Relaxed structures: I4/mmm In(101) on Pnma Co2Si(001)

9 cells of In(101) on 5 of Co2Si(001), with [1-2-1] along [120]; the film is strained by +3.1% and −0.8% in the plane and −1.7% along its normal. The learned potential PET-MAD placed the film on the substrate, for up to three pairs of terminations. DFT then relaxed up to 6 Å on each side of the interface, with the rest of the substrate held and the rest of the film rigid, and the same atoms of each slab alone.

The interface (Co80In45Si40), relaxed in r2SCAN+rVV10:
165
Lattice="-7.3186 4.7977 0 -3.6593 -9.5954 0 0 0 38.4" pbc="T T F"
Co -10.064 -3.395 6.575
Co -6.405 -3.395 6.575
Co -2.745 -3.395 6.575
Co -6.404 1.402 6.575
Co -2.745 1.403 6.575
Si -6.407 -5.864 6.727
Si -2.747 -5.864 6.727
Si -6.407 -1.066 6.727
Si -2.747 -1.066 6.727
Si -6.407 3.731 6.727
Co -8.235 -4.614 7.49
Co -4.576 -4.614 7.49
Co -8.235 0.183 7.49
Co -4.576 0.184 7.49
Co -0.917 0.183 7.49
Co -4.577 -6.982 7.845
Co -8.236 -2.184 7.845
Co -4.577 -2.184 7.845
Co -0.918 -2.184 7.845
Co -4.577 2.614 7.845
Si -10.064 -3.295 8.759
Si -6.405 -3.295 8.759
Si -2.746 -3.295 8.759
Si -6.405 1.503 8.759
Si -2.746 1.503 8.759
Co -6.405 -5.622 9.021
Co -2.745 -5.622 9.021
Co -6.405 -0.825 9.021
Co -2.745 -0.825 9.021
Co -6.405 3.973 9.021
Co -4.576 -8.784 9.861
Co -8.235 -3.986 9.861
Co -4.576 -3.986 9.861
Co -8.235 0.811 9.861
Co -4.576 0.811 9.861
Si -8.233 -6.271 10.143
Si -4.574 -6.271 10.143
Si -8.233 -1.473 10.143
Si -4.574 -1.473 10.143
Si -0.915 -1.473 10.143
Co -6.404 -7.375 10.96
Co -10.063 -2.577 10.96
Co -6.404 -2.577 10.96
Co -2.744 -2.577 10.96
Co -6.404 2.221 10.96
Co -10.063 -4.978 11.393
Co -6.404 -4.978 11.393
Co -2.745 -4.978 11.393
Co -6.404 -0.18 11.393
Co -2.745 -0.18 11.393
Si -4.574 -8.642 12.159
Si -8.233 -3.844 12.159
Si -4.574 -3.844 12.159
Si -8.233 0.953 12.159
Si -4.574 0.953 12.159
Co -8.233 -6.37 12.445
Co -4.574 -6.37 12.445
Co -8.233 -1.573 12.445
Co -4.574 -1.573 12.445
Co -0.915 -1.573 12.445
Co -10.063 -3.225 13.35
Co -6.404 -3.225 13.35
Co -2.744 -3.225 13.35
Co -6.404 1.573 13.35
Co -2.744 1.573 13.35
Si -6.404 -5.751 13.636
Si -2.744 -5.751 13.636
Si -6.404 -0.953 13.636
Si -2.744 -0.953 13.636
Si -6.404 3.844 13.636
Co -8.233 -4.597 14.418
Co -4.575 -4.595 14.416
Co -8.233 0.202 14.417
Co -4.572 0.203 14.415
Co -0.914 0.201 14.416
Co -8.234 -2.198 14.844
Co -4.577 -6.989 14.861
Co -4.571 -2.192 14.861
Co -0.91 -2.193 14.864
Co -4.572 2.608 14.862
Si -10.063 -3.327 15.66
Si -6.406 -3.326 15.659
Si -2.739 -3.324 15.661
Si -6.398 1.471 15.66
Si -2.742 1.472 15.656
Co -6.409 -5.613 15.943
Co -2.759 -5.613 15.931
Co -6.386 -0.818 15.933
Co -2.737 -0.822 15.938
Co -6.4 3.98 15.942
Co -4.575 -8.763 16.79
Co -8.234 -3.963 16.806
Co -4.575 -3.958 16.79
Co -8.227 0.816 16.793
Co -4.562 0.826 16.788
Si -8.232 -1.482 17.058
Si -8.235 -6.252 17.154
Si -4.584 -6.247 17.155
Si -4.562 -1.459 17.155
Si -0.908 -1.45 17.158
Co -6.409 -7.408 17.978
Co -10.071 -2.603 17.977
Co -6.399 -2.607 17.979
Co -2.73 -2.618 17.98
Co -6.399 2.183 17.968
Co -10.054 -4.98 18.338
Co -6.425 -4.983 18.341
Co -2.768 -4.987 18.317
Co -6.37 -0.192 18.323
Co -2.735 -0.199 18.334
Si -4.577 -8.572 19.025
Si -4.572 -3.806 19.037
Si -8.226 1.003 19.03
Si -4.566 1.009 19.032
Si -8.235 -3.715 19.062
Co -8.236 -1.467 19.28
Co -8.245 -6.342 19.443
Co -4.608 -6.324 19.444
Co -4.551 -1.568 19.446
Co -0.871 -1.552 19.447
In -2.656 -5.56 20.993
In -6.487 -5.252 21.001
In -9.995 -5.179 20.973
In -6.475 -0.789 20.976
In -2.714 -0.557 20.972
In -4.751 -7.659 21.745
In -4.442 -2.996 21.745
In -4.697 1.824 21.743
In -8.039 1.898 21.732
In -9.674 -3.881 23.639
In -8.087 -0.89 23.616
In -6.61 -3.635 23.712
In -4.982 -0.532 23.908
In -1.861 0.047 23.983
In -6.913 -6.615 24.137
In -3.809 -5.923 24.108
In -2.607 -2.979 24.083
In -6.48 2.687 24.217
In -3.292 -7.776 26.664
In -8.578 -5.644 26.664
In -5.325 -5.111 26.664
In -2.072 -4.578 26.664
In -7.358 -2.445 26.664
In -4.105 -1.912 26.664
In -0.853 -1.379 26.664
In -6.138 0.753 26.664
In -2.886 1.286 26.664
In -5.058 -7.044 29.244
In -10.344 -4.912 29.244
In -7.091 -4.379 29.244
In -3.838 -3.846 29.244
In -9.124 -1.713 29.244
In -5.871 -1.18 29.244
In -2.619 -0.647 29.244
In -7.904 1.485 29.244
In -4.652 2.018 29.244
In -6.833 -6.299 31.925
In -3.58 -5.766 31.925
In -8.866 -3.633 31.925
In -5.613 -3.1 31.925
In -2.361 -2.567 31.925
In -7.646 -0.435 31.925
In -4.393 0.098 31.925
In -1.141 0.631 31.925
In -6.426 2.763 31.925

The strained slab of I4/mmm In(101) alone (In45), relaxed in r2SCAN+rVV10:
45
Lattice="-7.3186 4.7977 0 -3.6593 -9.5954 0 0 0 24" pbc="T T F"
In -5.351 -7.236 6.695
In -7.383 -4.57 6.695
In -4.131 -4.037 6.695
In -9.416 -1.905 6.695
In -6.164 -1.372 6.695
In -2.911 -0.839 6.695
In -8.197 1.293 6.695
In -4.944 1.827 6.695
In -6.977 4.492 6.695
In -7.034 -6.442 9.344
In -3.782 -5.909 9.344
In -9.067 -3.776 9.344
In -5.814 -3.243 9.344
In -2.562 -2.71 9.344
In -7.847 -0.578 9.344
In -4.595 -0.045 9.344
In -1.342 0.488 9.344
In -6.628 2.621 9.344
In -3.484 -7.849 11.985
In -8.77 -5.717 11.985
In -5.517 -5.184 11.985
In -2.264 -4.651 11.985
In -7.55 -2.519 11.985
In -4.297 -1.986 11.985
In -1.045 -1.453 11.985
In -6.33 0.68 11.985
In -3.078 1.213 11.985
In -5.25 -7.117 14.565
In -10.536 -4.985 14.565
In -7.283 -4.452 14.565
In -4.03 -3.919 14.565
In -9.316 -1.787 14.565
In -6.063 -1.254 14.565
In -2.811 -0.72 14.565
In -8.096 1.412 14.565
In -4.844 1.945 14.565
In -7.025 -6.372 17.245
In -3.772 -5.839 17.245
In -9.058 -3.707 17.245
In -5.805 -3.174 17.245
In -2.553 -2.641 17.245
In -7.838 -0.508 17.245
In -4.585 0.025 17.245
In -1.333 0.558 17.245
In -6.618 2.69 17.245
